Relaxed structures from a DFT study of the aqueous cleavage of the Si-O bond of SiF3-OAs(OH)2 (a cluster model of arsenic-doped oxide) by HF2⁻; 3 further explicit waters

They can include metastable forms and fragments. Learned potentials proposed many of the starting structures.

The reactants' complex (1 As, 5 F, 9 H, 6 O and 1 Si atoms, charge -1, singlet), relaxed in B3LYP-D4 in a continuum of water:
22
pbc="F F F"
O 1.463 0.677 2.213
As 0.211 1.654 1.402
O 0.814 1.703 -0.275
O -0.992 0.201 1.129
Si -1.087 -1.261 1.733
F 0.094 -2.239 1.319
F -1.122 -1.287 3.324
F -2.428 -1.971 1.258
F 1.323 -0.581 -1.417
F -0.689 -1.64 -1.865
O -1.111 2.659 -2.122
O 2.909 -0.959 0.659
O -2.538 0.348 -1.33
H 2.011 0.088 1.612
H 1.026 0.812 -0.68
H 0.223 -1.176 -1.658
H -1.709 1.895 -1.974
H -0.377 2.464 -1.502
H 3.772 -0.578 0.437
H 2.38 -0.904 -0.175
H -1.972 -0.377 -1.664
H -2.199 0.475 -0.425

The products' complex (1 As, 5 F, 9 H, 6 O and 1 Si atoms, charge -1, singlet), relaxed in B3LYP-D4 in a continuum of water:
22
pbc="F F F"
O -1.112 0.961 -1.894
As -2.005 -0.598 -1.777
O -0.807 -1.522 -0.774
O -2.994 -0.258 -0.266
Si 1.861 0.739 0.949
F 2.399 0.211 2.457
F 2.434 -0.705 0.236
F 1.147 2.094 1.654
F 1.235 1.209 -0.579
F 3.303 1.539 0.634
O 0.257 -0.179 1.256
O -1.954 1.106 1.837
O 1.547 -1.908 -2.021
H -0.325 1.015 -1.302
H -0.012 -1.769 -1.324
H 1.997 -1.483 -1.258
H -0.515 0.394 1.559
H -0.11 -0.709 0.487
H -1.914 2.053 1.636
H -2.417 0.695 1.063
H 1.898 -2.811 -2.052
H -3.914 -0.073 -0.52

An intermediate (1 As, 5 F, 9 H, 6 O and 1 Si atoms, charge -1, singlet), relaxed in B3LYP-D4 in a continuum of water:
22
pbc="F F F"
O 1.468 -0.817 -2.11
As 2.637 -0.644 -0.757
O 2.296 -2.151 0.177
O 1.614 0.395 0.346
Si 1.224 1.988 0.254
F 2.099 3.153 0.994
F 2.1 2.253 -1.169
F -0.152 2.449 -0.529
F 0.296 1.849 1.694
F -0.274 -2.3 1.22
O -2.319 0.63 -0.541
O -1.01 -1.69 -1.421
O -1.339 -0.274 1.821
H 0.56 -1.121 -1.829
H 1.377 -2.18 0.529
H -1.734 1.402 -0.653
H -0.74 -1.365 1.517
H -3.218 0.943 -0.724
H -1.538 -0.89 -1.207
H -0.818 -2.083 -0.548
H -0.676 0.449 1.919
H -1.854 0.002 1.017

An intermediate (1 As, 5 F, 9 H, 6 O and 1 Si atoms, charge -1, singlet), relaxed in B3LYP-D4 in a continuum of water:
22
pbc="F F F"
O -2.084 1.205 -0.827
As -0.448 1.579 -1.497
O -0.637 0.925 -3.16
O 0.372 0.037 -0.831
Si -0.007 -1.813 -0.911
F -0.335 -3.453 -0.978
F -1.669 -1.427 -0.941
F 0.01 -1.67 -2.613
F -0.052 -1.792 0.792
F 1.654 -2.063 -0.885
O 0.796 1.934 2.571
O 2.325 0.796 0.665
O -1.37 0.409 1.911
H -2.264 0.244 -0.937
H -0.506 -0.05 -3.169
H -1.709 0.826 1.094
H -0.023 1.398 2.404
H 1.03 1.764 3.496
H 1.854 1.21 1.438
H 1.167 0.29 -0.237
H -0.933 -0.403 1.583
H 2.829 0.054 1.032

An intermediate (1 As, 5 F, 9 H, 6 O and 1 Si atoms, charge -1, singlet), relaxed in B3LYP-D4 in a continuum of water:
22
pbc="F F F"
O -0.978 2.672 -0.344
As 0.709 2.518 0.204
O 0.338 1.735 1.831
O 0.992 0.933 -0.626
Si 2.196 -0.166 -0.737
F 3.434 0.927 -1.007
F 2.453 -0.879 -2.175
F 2.945 -0.724 0.598
F -2.411 0.468 -0.551
F -2.78 -0.798 1.347
O -0.102 -0.994 1.895
O -1.062 -1.242 -2.047
O 0.956 -1.536 -0.425
H -1.479 1.81 -0.381
H 0.946 2.089 2.503
H -2.63 -0.211 0.486
H 0.081 -0.025 1.946
H -1.076 -1.04 1.786
H -1.622 -2.023 -2.178
H -1.62 -0.599 -1.536
H 0.18 -1.505 -1.078
H 0.53 -1.411 0.491

An intermediate (1 As, 5 F, 9 H, 6 O and 1 Si atoms, charge -1, singlet), relaxed in B3LYP-D4 in a continuum of water:
22
pbc="F F F"
O -0.322 0.043 2.291
As -1.482 -1.126 1.385
O -2.779 0.105 1.093
O -0.689 -0.937 -0.183
Si 0.4 -2.135 -0.917
F 1.502 -3.223 -1.621
F -0.047 -1.567 -2.451
F -0.822 -3.319 -0.944
F 1.691 -0.934 -0.883
F 0.888 -2.648 0.644
O 0.842 2.897 -0.129
O -1.266 1.504 -1.024
O 1.722 0.781 0.979
H -0.162 -0.284 3.193
H -2.488 0.786 0.45
H 1.432 1.672 0.538
H 1.407 3.214 -0.851
H 0.047 2.484 -0.566
H -0.971 0.564 -0.866
H -1.582 1.539 -1.939
H 1.757 0.099 0.234
H 0.924 0.485 1.566

An intermediate (1 As, 5 F, 9 H, 6 O and 1 Si atoms, charge -1, singlet), relaxed in B3LYP-D4 in a continuum of water:
22
pbc="F F F"
O 1.009 -1.811 1.932
As 1.773 -1.819 0.269
O 1.008 -3.331 -0.378
O 0.654 -0.641 -0.524
Si -1.136 -0.558 -0.705
F -0.913 0.29 -2.136
F -2.806 -0.394 -0.859
F -1.359 -1.305 0.81
F -1.157 -2.07 -1.485
F 1.937 1.173 -1.459
O -1.092 1.066 0.227
O 0.508 0.957 2.329
O 0.032 3.094 -1.046
H 0.035 -1.856 1.819
H 0.151 -3.113 -0.804
H 1.38 0.392 -1.073
H -0.761 1.857 -0.297
H -0.527 1.037 1.061
H 0.797 0.017 2.335
H 0.076 1.097 3.186
H -0.411 3.36 -1.867
H 0.803 2.558 -1.332
